Relaxed structures: Cmcm TiSi2(010) on Fm-3m Cu(100)

5 cells of TiSi2(010) on 10 of Cu(100), with [10-2] along [01-2]; the film is strained by +1.3% and +0.2% in the plane and −0.3% along its normal. The learned potential PET-MAD placed the film on the substrate, for up to three pairs of terminations. DFT then relaxed up to 6 Å on each side of the interface, with the rest of the substrate held and the rest of the film rigid, and the same atoms of each slab alone.

The interface (70 Cu, 40 Si and 20 Ti atoms), relaxed in r2SCAN+rVV10:
130
Lattice="2.5239 7.5718 0 -7.5718 2.5239 0 0 0 38.4" pbc="T T F"
Cu -5.048 2.523 7.25
Cu -2.524 2.523 7.25
Cu 0 2.523 7.25
Cu -5.048 5.047 7.25
Cu -2.524 5.047 7.25
Cu 0 5.047 7.25
Cu -5.048 7.571 7.25
Cu -2.524 7.57 7.25
Cu 0 7.57 7.25
Cu 2.524 7.571 7.25
Cu -1.263 1.261 8.968
Cu -6.311 3.785 8.968
Cu -3.787 3.785 8.968
Cu -1.263 3.784 8.968
Cu 1.261 3.784 8.968
Cu -3.787 6.308 8.968
Cu -1.263 6.308 8.968
Cu 1.261 6.308 8.968
Cu -3.787 8.832 8.968
Cu -1.263 8.832 8.968
Cu 0.001 0.001 10.745
Cu -5.047 2.525 10.745
Cu -2.523 2.525 10.745
Cu 0.001 2.525 10.745
Cu -5.047 5.049 10.745
Cu -2.523 5.049 10.745
Cu 0.001 5.049 10.745
Cu -5.047 7.573 10.745
Cu -2.523 7.573 10.745
Cu 0.001 7.573 10.745
Cu -3.786 1.262 12.499
Cu -1.262 1.262 12.499
Cu -6.31 3.786 12.499
Cu -3.786 3.786 12.499
Cu -1.262 3.786 12.499
Cu 1.262 3.786 12.499
Cu -3.786 6.31 12.499
Cu -1.262 6.31 12.499
Cu 1.262 6.31 12.499
Cu -3.786 8.834 12.499
Cu -7.536 2.535 14.322
Cu -2.524 2.525 14.29
Cu 0.005 2.488 14.324
Cu -5.053 2.561 14.323
Cu -5.085 5.038 14.322
Cu -2.567 5.026 14.283
Cu 0.02 5.004 14.284
Cu -5.048 7.573 14.29
Cu -2.543 7.616 14.284
Cu 0.044 7.594 14.283
Cu -1.261 6.31 15.877
Cu -3.842 6.34 16.039
Cu 1.318 6.281 16.042
Cu -3.742 1.326 16.052
Cu -1.306 3.722 16.055
Cu -1.198 1.247 16.168
Cu -3.852 3.804 16.166
Cu -6.328 6.24 16.154
Cu -3.767 8.905 16.151
Cu -6.311 3.787 16.301
Cu -2.508 5.126 17.683
Cu -0.073 5.062 17.661
Cu -0.015 7.497 17.685
Cu -2.45 7.559 17.657
Cu -2.529 2.526 17.932
Cu -5.045 7.572 17.878
Cu -5.006 2.483 18.092
Cu -0.048 2.565 18.098
Cu -5.01 5.107 18.095
Cu 2.486 7.515 18.098
Si -1.255 6.315 19.535
Ti 0.831 4.787 19.944
Ti -3.34 7.842 19.942
Ti -2.226 0.813 19.975
Ti -6.303 3.788 20.038
Ti -2.8 4.243 19.976
Si -4.297 2.255 20.402
Si -0.732 2.801 20.412
Si -4.764 5.79 20.427
Si 2.256 6.837 20.431
Si -1.002 4.701 21.807
Si -1.504 7.928 21.802
Si -0.486 1.04 22.031
Si -4.544 4.014 22.027
Si -5.04 7.575 22.014
Ti -2.515 2.528 22.621
Ti 1.015 3.054 22.632
Ti -3.053 6.043 22.648
Ti 0.546 6.585 22.649
Ti -3.521 9.573 22.631
Si -2.27 0.765 24.59
Si -4.281 2.266 24.596
Si -0.749 2.79 24.597
Si -6.301 3.79 24.598
Si -2.76 4.291 24.589
Si 0.762 4.803 24.589
Si -4.786 5.808 24.612
Si -1.253 6.314 24.597
Si -3.268 7.825 24.589
Si -5.292 9.344 24.613
Ti -0.496 1.014 26.586
Ti -4.534 4.042 26.586
Ti -1.001 4.547 26.586
Ti -5.039 7.576 26.586
Ti -1.505 8.081 26.586
Si -6.048 2.023 27.191
Si -2.515 2.528 27.191
Si -6.553 5.556 27.191
Si -3.02 6.061 27.191
Si 0.514 6.566 27.191
Si -2.265 0.763 28.815
Si -6.304 3.792 28.815
Si -2.77 4.297 28.815
Si 0.763 4.801 28.815
Si -3.275 7.83 28.815
Ti -4.285 2.276 29.288
Ti -0.751 2.78 29.288
Ti -4.789 5.809 29.288
Ti -1.256 6.314 29.288
Ti -5.294 9.343 29.288
Si -0.5 1.019 31.298
Si -6.053 2.024 31.312
Si -2.52 2.528 31.312
Si -4.538 4.048 31.298
Si -1.005 4.553 31.298
Si -6.558 5.557 31.312
Si -3.025 6.062 31.312
Si 0.509 6.567 31.312
Si -5.043 7.581 31.298
Si -1.509 8.086 31.298

The strained slab of Cmcm TiSi2(010) alone (40 Si and 20 Ti atoms), relaxed in r2SCAN+rVV10:
60
Lattice="2.5239 7.5718 0 -7.5718 2.5239 0 0 0 25.6" pbc="T T F"
Ti -2.263 0.762 7.138
Ti -6.301 3.791 7.138
Ti -2.767 4.296 7.138
Ti 0.766 4.801 7.138
Ti -3.272 7.829 7.138
Si -4.282 2.277 7.296
Si -0.748 2.782 7.296
Si -4.787 5.81 7.296
Si -1.253 6.315 7.296
Si -5.291 9.344 7.296
Si -0.496 1.015 9.032
Si -4.534 4.043 9.032
Si -1.001 4.548 9.032
Si -5.039 7.577 9.032
Si -1.505 8.082 9.032
Ti -6.048 2.024 9.715
Ti -2.515 2.529 9.715
Ti -6.553 5.558 9.715
Ti -3.02 6.063 9.715
Ti 0.514 6.567 9.715
Si -2.263 0.763 11.681
Si -4.282 2.277 11.685
Si -0.748 2.782 11.685
Si -6.301 3.791 11.681
Si -2.768 4.296 11.681
Si 0.766 4.801 11.681
Si -4.787 5.81 11.685
Si -1.253 6.315 11.685
Si -3.272 7.829 11.681
Si -5.291 9.344 11.685
Ti -0.496 1.015 13.672
Ti -4.534 4.044 13.672
Ti -1.001 4.548 13.672
Ti -5.039 7.577 13.672
Ti -1.506 8.082 13.672
Si -6.049 2.024 14.277
Si -2.515 2.529 14.277
Si -6.553 5.558 14.277
Si -3.02 6.062 14.277
Si 0.513 6.567 14.277
Si -2.266 0.764 15.9
Si -6.304 3.793 15.9
Si -2.771 4.298 15.9
Si 0.763 4.803 15.9
Si -3.275 7.831 15.9
Ti -4.285 2.277 16.373
Ti -0.751 2.782 16.373
Ti -4.79 5.81 16.373
Ti -1.256 6.315 16.373
Ti -5.294 9.344 16.373
Si -0.5 1.02 18.384
Si -6.054 2.025 18.397
Si -2.52 2.53 18.397
Si -4.538 4.049 18.384
Si -1.005 4.554 18.384
Si -6.558 5.558 18.397
Si -3.025 6.063 18.397
Si 0.509 6.568 18.397
Si -5.043 7.582 18.384
Si -1.51 8.087 18.384

The interface (70 Cu, 40 Si and 20 Ti atoms), relaxed in r2SCAN+rVV10:
130
Lattice="2.5239 7.5718 0 -7.5718 2.5239 0 0 0 38.4" pbc="T T F"
Cu -5.048 2.523 7.102
Cu -2.524 2.523 7.102
Cu 0 2.523 7.102
Cu -5.048 5.047 7.102
Cu -2.524 5.047 7.102
Cu 0 5.047 7.102
Cu -5.048 7.571 7.102
Cu -2.524 7.57 7.102
Cu 0 7.57 7.102
Cu 2.524 7.571 7.102
Cu -1.263 1.261 8.82
Cu -6.311 3.785 8.82
Cu -3.787 3.785 8.82
Cu -1.263 3.784 8.82
Cu 1.261 3.784 8.82
Cu -3.787 6.308 8.82
Cu -1.263 6.308 8.82
Cu 1.261 6.308 8.82
Cu -3.787 8.832 8.82
Cu -1.263 8.832 8.82
Cu 0.001 0.001 10.598
Cu -5.047 2.525 10.598
Cu -2.523 2.525 10.598
Cu 0.001 2.525 10.598
Cu -5.047 5.049 10.598
Cu -2.523 5.049 10.598
Cu 0.001 5.049 10.598
Cu -5.047 7.573 10.598
Cu -2.523 7.573 10.598
Cu 0.001 7.573 10.598
Cu -3.786 1.262 12.352
Cu -1.262 1.262 12.352
Cu -6.31 3.786 12.352
Cu -3.786 3.786 12.352
Cu -1.262 3.786 12.352
Cu 1.262 3.786 12.352
Cu -3.786 6.31 12.352
Cu -1.262 6.31 12.352
Cu 1.262 6.31 12.352
Cu -3.786 8.834 12.352
Cu -5.045 2.534 14.149
Cu -2.531 2.517 14.144
Cu -5.05 5.052 14.13
Cu -2.534 5.057 14.148
Cu -5.045 7.558 14.148
Cu 0.004 7.575 14.129
Cu 2.511 7.572 14.148
Cu -0.001 2.517 14.153
Cu 0.01 5.049 14.155
Cu -2.514 7.57 14.152
Cu -3.755 1.258 15.948
Cu -6.304 3.803 15.936
Cu -1.285 3.777 15.886
Cu -1.227 6.348 15.938
Cu -3.791 8.828 15.894
Cu -1.298 1.225 15.971
Cu -3.82 3.815 15.951
Cu -6.267 6.277 15.959
Cu -3.8 6.29 15.965
Cu 1.259 6.324 15.951
Cu 0.008 4.93 17.65
Cu -5.033 2.444 17.681
Cu -0.127 2.521 17.664
Cu -7.472 2.583 17.734
Cu -2.584 2.677 17.734
Cu -2.386 5.103 17.698
Cu -2.557 7.549 17.679
Cu -5.106 7.644 17.733
Cu -5.018 4.992 17.931
Cu 0.025 7.489 17.927
Si -3.746 8.704 19.376
Si -2.766 1.547 19.7
Si -6.75 4.551 19.653
Si -3.296 5.138 19.773
Si 0.309 5.657 19.768
Ti -4.75 3.103 20.249
Ti -1.234 3.611 20.174
Ti -5.285 6.634 20.232
Ti -1.731 7.123 20.226
Ti 1.798 7.632 20.255
Si -0.983 1.837 22.16
Si -6.529 2.834 22.187
Si -2.992 3.349 22.173
Si 0.53 3.844 22.166
Si -5.021 4.866 22.177
Si -1.483 5.364 22.162
Si -3.503 6.895 22.176
Si 0.028 7.387 22.184
Si -5.51 8.393 22.181
Si -1.995 8.901 22.175
Ti -2.745 1.581 24.183
Ti -6.787 4.611 24.184
Ti -3.25 5.116 24.177
Ti 0.283 5.618 24.178
Ti -3.754 8.648 24.203
Si -4.765 3.096 24.74
Si -1.232 3.6 24.74
Si -5.27 6.629 24.74
Si -1.736 7.134 24.74
Si 1.797 7.639 24.74
Si -0.98 1.834 26.319
Si -5.018 4.862 26.319
Si -1.484 5.367 26.319
Si -5.523 8.396 26.319
Si -1.989 8.901 26.319
Ti -6.531 2.843 26.879
Ti -2.998 3.347 26.879
Ti 0.536 3.852 26.879
Ti -3.502 6.881 26.879
Ti 0.031 7.385 26.879
Si -2.749 1.583 28.877
Si -4.764 3.101 28.892
Si -1.23 3.606 28.892
Si -6.787 4.612 28.877
Si -3.253 5.117 28.877
Si 0.28 5.621 28.877
Si -5.268 6.635 28.892
Si -1.735 7.14 28.892
Si 1.799 7.644 28.892
Si -3.758 8.65 28.877
Ti -0.985 1.835 30.846
Ti -5.023 4.864 30.846
Ti -1.49 5.368 30.846
Ti -5.528 8.397 30.846
Ti -1.995 8.902 30.846
Si -6.537 2.843 31.411
Si -3.003 3.348 31.411
Si 0.53 3.852 31.411
Si -3.508 6.881 31.411
Si 0.026 7.386 31.411

The strained slab of Cmcm TiSi2(010) alone (40 Si and 20 Ti atoms), relaxed in r2SCAN+rVV10:
60
Lattice="2.5239 7.5718 0 -7.5718 2.5239 0 0 0 25.6" pbc="T T F"
Si -2.75 1.581 7.028
Si -6.788 4.61 7.029
Si -3.254 5.114 7.028
Si 0.279 5.619 7.028
Si -3.759 8.648 7.028
Ti -4.769 3.095 7.489
Ti -1.235 3.6 7.489
Ti -5.273 6.629 7.489
Ti -1.74 7.134 7.489
Ti 1.793 7.638 7.489
Si -0.983 1.834 9.449
Si -5.021 4.862 9.449
Si -1.488 5.367 9.449
Si -5.526 8.396 9.449
Si -1.992 8.901 9.449
Si -6.535 2.843 9.454
Si -3.002 3.348 9.454
Si 0.532 3.853 9.454
Si -3.507 6.881 9.454
Si 0.027 7.386 9.454
Ti -2.75 1.581 11.441
Ti -6.788 4.61 11.441
Ti -3.255 5.114 11.441
Ti 0.279 5.619 11.441
Ti -3.759 8.648 11.441
Si -4.769 3.095 12.017
Si -1.235 3.6 12.017
Si -5.274 6.629 12.017
Si -1.74 7.134 12.017
Si 1.794 7.638 12.017
Si -0.983 1.833 13.596
Si -5.021 4.862 13.596
Si -1.488 5.367 13.596
Si -5.526 8.396 13.596
Si -1.993 8.9 13.596
Ti -6.535 2.842 14.156
Ti -3.001 3.347 14.156
Ti 0.532 3.852 14.156
Ti -3.506 6.881 14.156
Ti 0.028 7.385 14.156
Si -2.752 1.583 16.154
Si -4.767 3.101 16.169
Si -1.234 3.606 16.169
Si -6.79 4.612 16.154
Si -3.257 5.117 16.154
Si 0.277 5.621 16.154
Si -5.272 6.635 16.169
Si -1.738 7.139 16.169
Si 1.795 7.644 16.169
Si -3.762 8.65 16.154
Ti -0.989 1.835 18.123
Ti -5.027 4.863 18.123
Ti -1.493 5.368 18.123
Ti -5.532 8.397 18.123
Ti -1.998 8.902 18.123
Si -6.54 2.843 18.688
Si -3.007 3.347 18.688
Si 0.527 3.852 18.688
Si -3.512 6.881 18.688
Si 0.022 7.386 18.688

The interface (70 Cu, 40 Si and 20 Ti atoms), relaxed in r2SCAN+rVV10:
130
Lattice="2.5239 7.5718 0 -7.5718 2.5239 0 0 0 38.4" pbc="T T F"
Cu -5.048 2.523 7.295
Cu -2.524 2.523 7.295
Cu 0 2.523 7.295
Cu -5.048 5.047 7.295
Cu -2.524 5.047 7.295
Cu 0 5.047 7.295
Cu -5.048 7.571 7.295
Cu -2.524 7.57 7.295
Cu 0 7.57 7.295
Cu 2.524 7.571 7.295
Cu -1.263 1.261 9.014
Cu -6.311 3.785 9.014
Cu -3.787 3.785 9.014
Cu -1.263 3.784 9.014
Cu 1.261 3.784 9.014
Cu -3.787 6.308 9.014
Cu -1.263 6.308 9.014
Cu 1.261 6.308 9.014
Cu -3.787 8.832 9.014
Cu -1.263 8.832 9.014
Cu 0.001 0.001 10.791
Cu -5.047 2.525 10.791
Cu -2.523 2.525 10.791
Cu 0.001 2.525 10.791
Cu -5.047 5.049 10.791
Cu -2.523 5.049 10.791
Cu 0.001 5.049 10.791
Cu -5.047 7.573 10.791
Cu -2.523 7.573 10.791
Cu 0.001 7.573 10.791
Cu -3.786 1.262 12.545
Cu -1.262 1.262 12.545
Cu -6.31 3.786 12.545
Cu -3.786 3.786 12.545
Cu -1.262 3.786 12.545
Cu 1.262 3.786 12.545
Cu -3.786 6.31 12.545
Cu -1.262 6.31 12.545
Cu 1.262 6.31 12.545
Cu -3.786 8.834 12.545
Cu 0.003 0.012 14.344
Cu -5.048 2.534 14.341
Cu -2.518 2.523 14.344
Cu -0.002 2.524 14.324
Cu -5.057 5.05 14.343
Cu -2.526 5.038 14.341
Cu -0.004 5.037 14.345
Cu -5.055 7.573 14.342
Cu -2.525 7.573 14.326
Cu 0.007 7.573 14.341
Cu -3.791 3.789 16.106
Cu -3.796 6.337 16.114
Cu -1.291 6.299 16.112
Cu 1.261 6.314 16.102
Cu -3.759 8.848 16.115
Cu -1.254 8.807 16.114
Cu -1.235 1.292 16.163
Cu -6.344 3.819 16.165
Cu -1.236 3.754 16.163
Cu 1.234 3.755 16.157
Cu -5.073 7.595 17.84
Cu 0.021 7.551 17.847
Cu -2.552 2.497 17.925
Cu -5.035 2.556 17.855
Cu -2.542 5.019 17.854
Cu -5.036 5.08 17.932
Cu -0.019 5.06 17.907
Cu -5.026 10.083 17.926
Cu -2.526 7.573 18.026
Cu -0.016 2.532 18.363
Si -3.812 3.801 19.791
Si 1.236 6.327 19.791
Si -5.346 1.799 20.027
Si -2.285 5.814 20.024
Si -4.33 7.323 20.013
Si -0.774 7.86 20.004
Si 0.222 0.778 20.102
Si -1.786 2.293 20.112
Si -0.276 4.309 20.092
Si -5.836 5.314 20.11
Ti -1.548 0.516 22.01
Ti -5.575 3.546 22.019
Ti -2.053 4.065 22.014
Ti 1.49 4.571 22.009
Ti -2.553 7.592 21.963
Si -3.559 2.039 22.582
Si -0.029 2.544 22.602
Si -4.071 5.572 22.582
Si -0.533 6.074 22.579
Si -4.574 9.109 22.582
Si 0.221 0.774 24.186
Si -3.815 3.806 24.18
Si -0.279 4.313 24.184
Si -4.32 7.338 24.179
Si -0.787 7.844 24.178
Ti -5.329 1.787 24.728
Ti -1.796 2.291 24.728
Ti -5.834 5.32 24.728
Ti -2.301 5.825 24.728
Ti 1.233 6.33 24.728
Si -1.544 0.525 26.706
Si -3.563 2.04 26.712
Si -0.03 2.545 26.712
Si -5.582 3.553 26.706
Si -2.049 4.058 26.706
Si 1.485 4.563 26.706
Si -4.068 5.573 26.712
Si -0.535 6.078 26.712
Si -2.554 7.592 26.706
Si -4.573 9.107 26.712
Ti 0.224 0.775 28.664
Ti -3.814 3.804 28.664
Ti -0.281 4.309 28.664
Ti -4.319 7.338 28.664
Ti -0.785 7.842 28.664
Si -5.33 1.786 29.311
Si -1.796 2.291 29.311
Si -5.835 5.319 29.311
Si -2.301 5.824 29.311
Si 1.232 6.329 29.311
Si -1.547 0.526 31.039
Si -5.585 3.555 31.039
Si -2.052 4.06 31.039
Si 1.482 4.564 31.039
Si -2.557 7.593 31.039
Ti -3.566 2.039 31.208
Ti -0.032 2.544 31.208
Ti -4.071 5.573 31.208
Ti -0.537 6.078 31.208
Ti -4.575 9.106 31.208

The strained slab of Cmcm TiSi2(010) alone (40 Si and 20 Ti atoms), relaxed in r2SCAN+rVV10:
60
Lattice="2.5239 7.5718 0 -7.5718 2.5239 0 0 0 25.6" pbc="T T F"
Si 0.219 0.779 7.158
Si -5.334 1.789 7.187
Si -1.8 2.294 7.188
Si -3.819 3.808 7.158
Si -0.286 4.313 7.158
Si -5.838 5.323 7.187
Si -2.305 5.827 7.187
Si 1.228 6.332 7.188
Si -4.324 7.342 7.157
Si -0.791 7.846 7.158
Ti -1.548 0.527 9.241
Ti -5.586 3.556 9.24
Ti -2.052 4.06 9.24
Ti 1.481 4.565 9.24
Ti -2.557 7.594 9.24
Si -3.567 2.041 9.697
Si -0.033 2.546 9.697
Si -4.072 5.575 9.697
Si -0.538 6.079 9.697
Si -4.576 9.108 9.697
Si 0.219 0.779 11.326
Si -3.819 3.808 11.325
Si -0.285 4.313 11.326
Si -4.324 7.341 11.325
Si -0.79 7.846 11.325
Ti -5.333 1.789 11.921
Ti -1.8 2.293 11.921
Ti -5.838 5.322 11.921
Ti -2.305 5.827 11.921
Ti 1.229 6.332 11.921
Si -1.548 0.527 13.899
Si -3.567 2.042 13.904
Si -0.034 2.547 13.904
Si -5.586 3.556 13.899
Si -2.053 4.06 13.899
Si 1.481 4.565 13.899
Si -4.072 5.575 13.904
Si -0.538 6.08 13.904
Si -2.558 7.594 13.899
Si -4.577 9.109 13.904
Ti 0.22 0.778 15.857
Ti -3.818 3.806 15.857
Ti -0.285 4.311 15.857
Ti -4.323 7.34 15.857
Ti -0.789 7.845 15.857
Si -5.334 1.788 16.504
Si -1.8 2.293 16.504
Si -5.838 5.322 16.504
Si -2.305 5.826 16.504
Si 1.228 6.331 16.504
Si -1.551 0.528 18.232
Si -5.589 3.557 18.232
Si -2.056 4.062 18.232
Si 1.478 4.567 18.232
Si -2.561 7.595 18.232
Ti -3.57 2.042 18.401
Ti -0.036 2.546 18.401
Ti -4.074 5.575 18.401
Ti -0.541 6.08 18.401
Ti -4.579 9.109 18.401
